Relaxed point defects in InCu2NbSe4 (Ama2)

Each is one defect in a periodic cell, named by the atoms that it adds and removes. Nearby atoms may have rearranged, and its site needn't be the most stable one. Unless it was free, the lattice is the bulk crystal's, which may come from another functional.

One interstitial H atom (Cu12HIn6Nb6Se24, charge +1), loosely relaxed in r2SCAN:
49
Lattice="-7.708 0 5.6942 0 9.6164 -2.8471 -7.708 0 -11.3884" pbc="T T T"
Se -7.688 7.474 -12.906
Cu -9.639 7.504 -11.45
Se -7.782 1.958 -10.024
Se -9.742 5.547 -10.014
Se -9.655 9.523 -10.044
In -5.751 6.472 -9.607
Cu -5.787 2.044 -8.616
Nb -9.625 7.519 -8.612
Cu -11.579 9.563 -8.566
Se -5.742 4.106 -7.306
Se -5.818 0.094 -7.17
Se -13.497 3.994 -7.176
H -4.269 4.252 -7.236
Se -11.606 7.582 -7.173
Se -7.644 7.624 -7.193
Se -3.965 7.611 -7.193
In -10.344 3.759 -6.808
Cu -9.606 7.581 -5.751
Cu -7.761 0.033 -5.677
Cu -3.904 0.003 -5.681
Nb -13.526 2.011 -5.748
Nb -5.814 2.089 -5.732
Se -11.531 1.966 -4.356
Se -7.804 2.061 -4.377
Se -9.612 5.601 -4.354
Se -2.134 5.565 -4.378
Se -3.899 2.014 -4.297
Se -1.967 9.53 -4.29
Se -9.658 9.573 -4.309
In -5.949 6.213 -3.691
Cu -5.89 2.039 -2.881
Nb -9.68 7.539 -2.912
Nb -1.991 7.479 -2.915
Cu -0.04 9.539 -2.824
Cu -7.726 9.607 -2.807
Cu -3.874 9.599 -2.773
Se -5.981 4.018 -1.464
Se -7.713 7.591 -1.461
Se -3.951 7.566 -1.456
Se -5.793 0.053 -1.442
In -1.33 3.905 -1.212
In -9.018 3.612 -0.993
Nb -5.778 2.065 -0.024
Cu -9.704 7.57 -0.042
Se -7.762 1.978 1.397
Se -3.795 2.043 1.364
In -5.438 6.159 1.867
Cu -5.718 1.993 2.813
Se -5.81 0.004 4.214

One interstitial H atom (Cu12HIn6Nb6Se24, charge -1), loosely relaxed in r2SCAN:
49
Lattice="-7.708 0 5.6942 0 9.6164 -2.8471 -7.708 0 -11.3884" pbc="T T T"
Cu -7.76 9.614 -14.139
Se -7.753 7.536 -12.846
Cu -9.758 7.58 -11.463
Se -10.112 5.67 -10.012
Se -7.885 1.961 -9.894
Cu -5.858 2.048 -8.595
Nb -9.769 7.626 -8.611
Cu -7.729 9.6 -8.574
Se -12.57 3.995 -7.406
Se -7.77 7.55 -7.254
Se -3.965 7.582 -7.253
Se -9.686 0.002 -7.214
Se -5.794 0.052 -7.18
Se -5.85 4.03 -7.173
Se -11.723 7.829 -7.156
Se -13.568 0.191 -7.103
In -9.749 3.358 -6.809
H -14.882 3.569 -6.334
Nb -5.811 2.078 -5.764
Nb -13.662 2.303 -5.819
Cu -9.701 7.648 -5.774
Cu -3.86 0.009 -5.705
Cu -11.599 0.21 -5.676
Se -7.789 1.991 -4.352
Se -11.638 2.245 -4.365
Se -9.78 5.623 -4.429
Se -2.223 5.584 -4.368
Se -3.822 2.022 -4.331
Se -1.938 9.528 -4.342
Se -9.636 9.587 -4.309
In -12.765 5.686 -4.033
In -5.238 5.901 -3.824
Cu -3.924 9.555 -2.954
Cu -5.827 2.038 -2.927
Nb -9.663 7.535 -2.931
Nb -1.978 7.517 -2.921
Cu -7.731 9.594 -2.767
Se -3.998 7.6 -1.553
Se -5.873 0.027 -1.52
Se -6.01 3.997 -1.502
Se -7.724 7.545 -1.479
In -9.445 3.368 -0.807
In -1.578 3.449 -0.706
Nb -5.82 2.045 -0.098
Cu -9.702 7.559 -0.078
Se -3.789 1.94 1.226
Se -7.726 1.993 1.435
In -5.505 6.074 2.075
Cu -5.633 2.061 2.758

One interstitial H atom (Cu12HIn6Nb6Se24, charge -3), relaxed in r2SCAN:
49
Lattice="-7.708 0 5.6942 0 9.6164 -2.8471 -7.708 0 -11.3884" pbc="T T T"
Cu -7.693 9.413 -14.147
Se -7.838 7.306 -12.878
Cu -9.839 7.577 -11.458
H -6.765 3.864 -10.931
Se -9.712 9.61 -10.063
Se -10.133 5.677 -10.016
Se -5.776 9.604 -9.972
Se -7.897 1.643 -9.78
Cu -5.806 1.92 -8.572
Nb -9.807 7.62 -8.609
Cu -7.75 9.559 -8.57
Cu -3.902 9.606 -8.448
Se -12.65 4.022 -7.41
Se -7.781 7.519 -7.276
Se -5.888 3.964 -7.198
Se -3.941 7.518 -7.231
Se -11.72 7.862 -7.129
In -9.8 3.382 -6.749
Nb -5.849 2.049 -5.764
Cu -9.672 7.656 -5.763
Cu -11.618 0.26 -5.688
Nb -13.818 2.149 -5.683
In -12.87 5.225 -4.685
Se -7.869 1.964 -4.394
Se -11.618 2.316 -4.354
Se -9.462 5.663 -4.394
Se -3.897 2.041 -4.279
Se -2.247 5.594 -4.344
Se -9.684 9.611 -4.28
Se -1.926 9.559 -4.324
In -5.459 5.996 -3.773
Cu -5.941 2.053 -2.937
Nb -9.64 7.55 -2.909
Nb -2.075 7.547 -2.93
Se -5.894 0.069 -1.514
Se -6.273 4.034 -1.548
Se -4.078 7.717 -1.542
Se -7.705 7.615 -1.432
In -9.5 3.44 -0.876
Cu -3.914 0.077 -0.118
Nb -5.9 2.103 -0.111
Cu -9.72 7.577 -0.057
Cu -7.753 0.006 0.076
Se -3.878 2.083 1.201
Se -7.83 2.051 1.396
In -5.506 6.052 1.972
Cu -5.768 2.039 2.768
Se -5.858 0.09 4.221
In -7.944 3.871 4.184

One interstitial H atom (Cu12HIn6Nb6Se24, charge -2, atomic moments summing to 0.7 μB), loosely relaxed in r2SCAN:
49
Lattice="-7.708 0 5.6942 0 9.6164 -2.8471 -7.708 0 -11.3884" pbc="T T T"
Cu -7.697 9.424 -14.125
Se -7.787 7.346 -12.832
Cu -9.822 7.576 -11.45
H -6.778 3.913 -10.84
Se -10.056 5.655 -9.991
Se -7.924 1.666 -9.79
Cu -5.866 1.965 -8.568
Nb -9.77 7.635 -8.607
Cu -7.759 9.615 -8.567
Cu -3.895 9.615 -8.46
Se -12.854 4.068 -7.424
Se -7.757 7.572 -7.264
Se -9.707 0.003 -7.221
Se -5.879 3.998 -7.193
Se -3.901 7.562 -7.195
Se -11.707 7.868 -7.159
Se -5.785 0.025 -7.125
In -9.951 3.415 -6.842
Nb -5.832 2.083 -5.758
Cu -9.665 7.657 -5.771
Cu -11.636 0.253 -5.726
Nb -13.842 2.206 -5.696
In -12.953 5.344 -4.656
Se -7.844 2.012 -4.371
Se -11.681 2.298 -4.377
Se -2.157 5.536 -4.41
Se -9.518 5.64 -4.434
Se -3.863 2.049 -4.3
Se -1.897 9.479 -4.287
Se -9.678 9.599 -4.3
In -5.9 5.953 -3.849
Cu -5.902 2.04 -2.923
Nb -2.022 7.435 -2.929
Nb -9.654 7.538 -2.93
Cu -7.714 9.585 -2.865
Cu -3.876 9.582 -2.9
Se -4.032 7.583 -1.551
Se -5.82 0.038 -1.525
Se -6.094 4.01 -1.499
Se -7.661 7.568 -1.519
In -0.529 4.009 -1.209
In -9.411 3.416 -0.88
Nb -5.821 2.052 -0.097
Cu -9.635 7.55 -0.074
Se -3.821 1.994 1.257
Se -7.784 1.971 1.365
In -5.383 6.16 1.881
Cu -5.756 2.046 2.757
Se -5.881 0.116 4.217

One interstitial H atom (Cu12HIn6Nb6Se24, atomic moments summing to 0.7 μB), loosely relaxed in r2SCAN:
49
Lattice="-7.708 0 5.6942 0 9.6164 -2.8471 -7.708 0 -11.3884" pbc="T T T"
Cu -7.751 9.609 -14.141
Se -7.778 7.562 -12.803
Cu -9.828 7.631 -11.452
Se -10.171 5.674 -10.052
Se -7.883 1.999 -9.977
In -5.223 5.946 -9.472
Cu -5.932 2.037 -8.611
Nb -9.778 7.592 -8.61
Cu -7.724 9.532 -8.559
Se -12.522 3.927 -7.327
Se -7.765 7.491 -7.255
Se -9.693 0.006 -7.177
Se -5.813 0.042 -7.202
Se -6.027 4.011 -7.2
Se -3.944 7.647 -7.21
Se -11.717 7.776 -7.133
H -14.844 3.42 -6.547
In -9.855 3.277 -6.309
Nb -5.855 2.071 -5.792
Nb -13.632 2.203 -5.817
Cu -9.673 7.623 -5.76
Cu -3.873 0.037 -5.729
Cu -11.606 0.147 -5.659
Se -7.832 1.923 -4.35
Se -3.862 2.072 -4.385
Se -9.853 5.634 -4.387
Se -2.159 5.595 -4.377
Se -1.907 9.54 -4.353
Se -11.636 2.128 -4.294
Se -9.623 9.6 -4.311
In -5.244 5.904 -3.919
Cu -3.898 9.582 -2.981
Cu -5.835 2.046 -2.949
Nb -1.973 7.534 -2.922
Nb -9.654 7.561 -2.918
Cu -7.684 9.604 -2.808
Se -5.839 0.048 -1.555
Se -4.017 7.619 -1.592
Se -6.016 4.013 -1.533
Se -7.686 7.555 -1.505
In -9.213 3.458 -0.878
In -1.634 3.574 -0.869
Nb -5.779 2.062 -0.122
Cu -9.646 7.574 -0.079
Se -3.73 1.969 1.184
Se -7.668 1.996 1.426
In -5.491 6.097 2.1
Cu -5.549 2.039 2.743
Se -5.839 0.119 4.262
